Relaxed surfaces of Na3MoO4 (P-1)

Miller indices refer to the conventional cell with roughly a = 5.8 Å, b = 6.4 Å, c = 5.5 Å, alpha = 89.0°, beta = 110.8°, gamma = 90.9°. A slab's termination, or an adsorbate's site, needn't be the most stable one. Unless it was free, the lattice is the bulk crystal's, which may come from another functional.

A (10-1) slab (4 Mo, 12 Na and 16 O atoms, net moment 4 μB), relaxed in r2SCAN+U:
32
Lattice="6.4269 0 0 0.0119 6.4366 0 0 0 22.2153" pbc="T T F"
O 1.257 3.632 5.944
O 3.706 1.15 6.09
Na 5.632 2.46 6.124
Na 2.413 5.587 6.199
Na 5.589 5.805 6.322
O 0.95 0.94 6.49
Mo 2.318 2.279 6.55
O 3.984 3.934 6.7
O 2.449 2.498 8.451
Mo 4.072 4.1 8.607
O 5.433 5.455 8.603
Na 0.584 0.791 8.709
Na 3.938 0.776 8.792
O 5.271 2.624 8.933
Na 0.744 4.015 8.867
O 2.654 5.253 8.881
O 0.359 1.275 10.913
Na 2.268 2.526 10.911
O 4.177 3.912 10.863
Na 5.501 5.76 11.018
Na 2.434 5.742 11.085
O 4.003 1.085 11.193
Mo 5.373 2.432 11.187
O 0.564 4.036 11.339
O 5.468 2.593 13.096
Mo 0.74 4.213 13.241
O 2.083 5.577 13.306
Na 3.617 0.962 13.469
Na 0.54 0.906 13.61
Na 3.855 4.131 13.664
O 1.837 2.827 13.762
O 5.808 5.312 13.778

A (10-1) slab with H added as an adsorbate (1 H, 4 Mo, 12 Na and 16 O atoms, net moment 3 μB), relaxed in r2SCAN+U with the first 8 atoms held:
33
Lattice="6.4269 0 0 0.0119 6.4366 0 0 0 22.2153" pbc="T T F"
O 1.257 3.632 5.944
O 3.706 1.15 6.09
Na 5.632 2.46 6.124
Na 2.413 5.587 6.199
Na 5.589 5.805 6.322
O 0.95 0.94 6.49
Mo 2.318 2.279 6.55
O 3.984 3.934 6.7
O 2.449 2.498 8.452
Mo 4.064 4.101 8.61
O 5.431 5.454 8.598
Na 0.591 0.793 8.708
Na 3.935 0.78 8.795
O 5.272 2.627 8.942
Na 0.745 4.014 8.873
O 2.652 5.254 8.892
O 0.367 1.25 10.923
O 4.164 3.917 10.864
Na 2.275 2.518 10.964
Na 5.496 5.766 10.961
Na 2.418 5.748 11.108
O 4.015 1.09 11.168
Mo 5.397 2.445 11.172
O 0.553 3.976 11.325
O 5.484 2.662 13.079
Mo 0.577 4.443 13.217
Na 3.831 0.858 13.443
Na 0.588 0.996 13.403
Na 3.839 4.145 13.448
O 2.059 5.557 13.462
O 5.591 5.567 13.489
O 2.066 2.714 13.635
H 1.985 2.753 14.594

A (10-1) slab with H added as an adsorbate (1 H, 4 Mo, 12 Na and 16 O atoms, net moment 5 μB), relaxed in r2SCAN+U with the first 8 atoms held:
33
Lattice="6.4269 0 0 0.0119 6.4366 0 0 0 22.2153" pbc="T T F"
O 1.257 3.632 5.944
O 3.706 1.15 6.09
Na 5.632 2.46 6.124
Na 2.413 5.587 6.199
Na 5.589 5.805 6.322
O 0.95 0.94 6.49
Mo 2.318 2.279 6.55
O 3.984 3.934 6.7
O 2.454 2.5 8.452
Mo 4.066 4.106 8.606
O 5.432 5.452 8.602
Na 0.608 0.761 8.707
Na 3.947 0.78 8.81
Na 0.746 4.008 8.894
O 2.653 5.258 8.881
O 5.276 2.636 8.956
O 0.375 1.256 10.9
Na 2.278 2.515 10.936
O 4.158 3.901 10.884
Na 5.491 5.751 11.038
Na 2.388 5.711 11.094
O 4.033 1.093 11.167
Mo 5.408 2.452 11.155
O 0.504 4.041 11.322
O 5.569 2.588 13.099
Na 0.636 0.822 13.33
Mo 0.848 3.982 13.285
O 2.058 5.458 13.346
Na 3.717 0.848 13.418
Na 3.86 4.036 13.399
O 2.041 2.603 13.564
O 5.571 5.503 13.618
H 5.618 5.556 14.579

A (10-1) slab with H added as an adsorbate (1 H, 4 Mo, 12 Na and 16 O atoms, net moment 5 μB), relaxed in r2SCAN+U with the first 8 atoms held:
33
Lattice="6.4269 0 0 0.0119 6.4366 0 0 0 22.2153" pbc="T T F"
O 1.257 3.632 5.944
O 3.706 1.15 6.09
Na 5.632 2.46 6.124
Na 2.413 5.587 6.199
Na 5.589 5.805 6.322
O 0.95 0.94 6.49
Mo 2.318 2.279 6.55
O 3.984 3.934 6.7
O 2.451 2.497 8.451
Mo 4.062 4.109 8.61
O 5.432 5.451 8.602
Na 0.617 0.754 8.704
Na 3.938 0.77 8.789
O 5.27 2.614 8.928
Na 0.744 4.009 8.884
O 2.651 5.258 8.893
O 0.375 1.251 10.89
Na 2.281 2.508 10.921
O 4.176 3.907 10.85
Na 5.515 5.745 11.035
Mo 5.388 2.415 11.115
O 4.016 1.069 11.174
Na 2.444 5.703 11.161
O 0.576 4.021 11.276
O 5.508 2.593 13.044
Mo 0.643 4.042 13.214
Na 3.662 1.143 13.485
O 2.232 5.683 13.459
Na 0.527 0.915 13.63
Na 3.931 4.13 13.687
O 1.954 2.793 13.85
O 5.882 5.325 13.931
H 2.14 5.687 14.419

A (10-1) slab with H added as an adsorbate (1 H, 4 Mo, 12 Na and 16 O atoms, net moment 3 μB), relaxed in r2SCAN+U with the first 8 atoms held:
33
Lattice="6.4269 0 0 0.0119 6.4366 0 0 0 22.2153" pbc="T T F"
O 1.257 3.632 5.944
O 3.706 1.15 6.09
Na 5.632 2.46 6.124
Na 2.413 5.587 6.199
Na 5.589 5.805 6.322
O 0.95 0.94 6.49
Mo 2.318 2.279 6.55
O 3.984 3.934 6.7
O 2.446 2.511 8.449
Mo 4.03 4.131 8.618
O 5.412 5.464 8.592
Na 0.582 0.797 8.734
Na 3.946 0.792 8.743
Na 0.723 4.032 8.81
O 2.622 5.288 8.812
O 5.281 2.64 8.957
Na 2.26 2.507 10.836
O 4.113 3.971 10.856
O 0.425 1.187 11.024
Na 5.471 5.756 10.96
Na 2.376 5.856 10.972
O 3.969 1.064 11.1
Mo 5.354 2.397 11.058
O 0.586 4.051 11.235
Mo 0.879 4.288 13.083
O 5.208 2.29 13.307
Na 3.868 4.16 13.289
O 2.148 5.63 13.276
Na 0.519 0.859 13.375
Na 3.452 1 13.374
O 1.828 2.806 13.583
O 5.841 5.189 13.652
H 5.645 2.8 13.999

A (10-1) slab with H added as an adsorbate (1 H, 4 Mo, 12 Na and 16 O atoms, net moment 5 μB), relaxed in r2SCAN+U with the first 8 atoms held:
33
Lattice="6.4269 0 0 0.0119 6.4366 0 0 0 22.2153" pbc="T T F"
O 1.257 3.632 5.944
O 3.706 1.15 6.09
Na 5.632 2.46 6.124
Na 2.413 5.587 6.199
Na 5.589 5.805 6.322
O 0.95 0.94 6.49
Mo 2.318 2.279 6.55
O 3.984 3.934 6.7
O 2.448 2.499 8.451
Mo 4.058 4.107 8.609
O 5.428 5.453 8.6
Na 0.589 0.789 8.702
Na 3.935 0.783 8.796
O 5.274 2.629 8.949
Na 0.744 4.009 8.887
O 2.648 5.259 8.877
O 0.357 1.242 10.918
O 4.155 3.913 10.862
Na 2.27 2.513 10.965
Na 5.484 5.75 10.983
Na 2.345 5.748 11.08
O 4.018 1.097 11.16
Mo 5.401 2.447 11.151
O 0.565 3.975 11.319
O 5.469 2.668 13.088
Na 3.742 4.149 13.318
Mo 0.48 4.352 13.273
O 1.951 5.564 13.329
Na 3.763 0.795 13.41
Na 0.513 0.936 13.416
O 1.969 2.649 13.628
O 5.526 5.544 13.565
H 2.059 2.711 14.585

A (10-1) slab with H added as an adsorbate (1 H, 4 Mo, 12 Na and 16 O atoms, net moment 5 μB), relaxed in r2SCAN+U with the first 8 atoms held:
33
Lattice="6.4269 0 0 0.0119 6.4366 0 0 0 22.2153" pbc="T T F"
O 1.257 3.632 5.944
O 3.706 1.15 6.09
Na 5.632 2.46 6.124
Na 2.413 5.587 6.199
Na 5.589 5.805 6.322
O 0.95 0.94 6.49
Mo 2.318 2.279 6.55
O 3.984 3.934 6.7
O 2.452 2.508 8.449
Mo 4.037 4.128 8.617
O 5.426 5.454 8.584
Na 0.624 0.77 8.735
Na 3.941 0.775 8.744
Na 0.734 4.019 8.779
O 5.28 2.616 8.904
O 2.626 5.279 8.85
Na 2.303 2.505 10.821
O 4.155 3.968 10.843
Na 5.552 5.738 10.922
O 0.515 1.137 11.004
Mo 5.41 2.374 11.013
O 4.036 1.049 11.143
Na 2.377 5.794 11.089
O 0.617 4.017 11.335
O 5.616 2.582 13.146
Mo 0.601 3.926 13.234
Na 0.6 0.819 13.336
Na 3.941 4.139 13.269
Na 3.726 1.14 13.418
O 2.258 5.646 13.452
O 1.974 2.841 13.765
O 5.971 5.25 13.864
H 2.226 5.593 14.413

A (10-1) slab (4 Mo, 12 Na and 16 O atoms, net moment 4 μB), relaxed in r2SCAN+U with the first 8 atoms held:
32
Lattice="6.4269 0 0 0.0119 6.4366 0 0 0 22.2153" pbc="T T F"
O 1.257 3.632 5.944
O 3.706 1.15 6.09
Na 5.632 2.46 6.124
Na 2.413 5.587 6.199
Na 5.589 5.805 6.322
O 0.95 0.94 6.49
Mo 2.318 2.279 6.55
O 3.984 3.934 6.7
O 2.445 2.507 8.45
Mo 4.042 4.125 8.622
O 5.423 5.463 8.588
Na 0.601 0.793 8.738
Na 3.939 0.78 8.743
Na 0.727 4.022 8.737
O 2.62 5.275 8.836
O 5.266 2.618 8.917
Na 2.304 2.516 10.81
O 4.159 3.988 10.841
Na 5.524 5.771 10.923
O 0.506 1.17 11.013
Na 2.391 5.837 11.031
Mo 5.393 2.389 11.066
O 4.018 1.065 11.19
O 0.617 4.054 11.331
O 5.635 2.669 13.145
Mo 0.72 4.099 13.168
O 2.017 5.419 13.239
Na 0.572 0.857 13.422
Na 3.917 4.151 13.415
Na 3.689 1.14 13.462
O 1.853 2.815 13.801
O 5.913 5.199 13.894
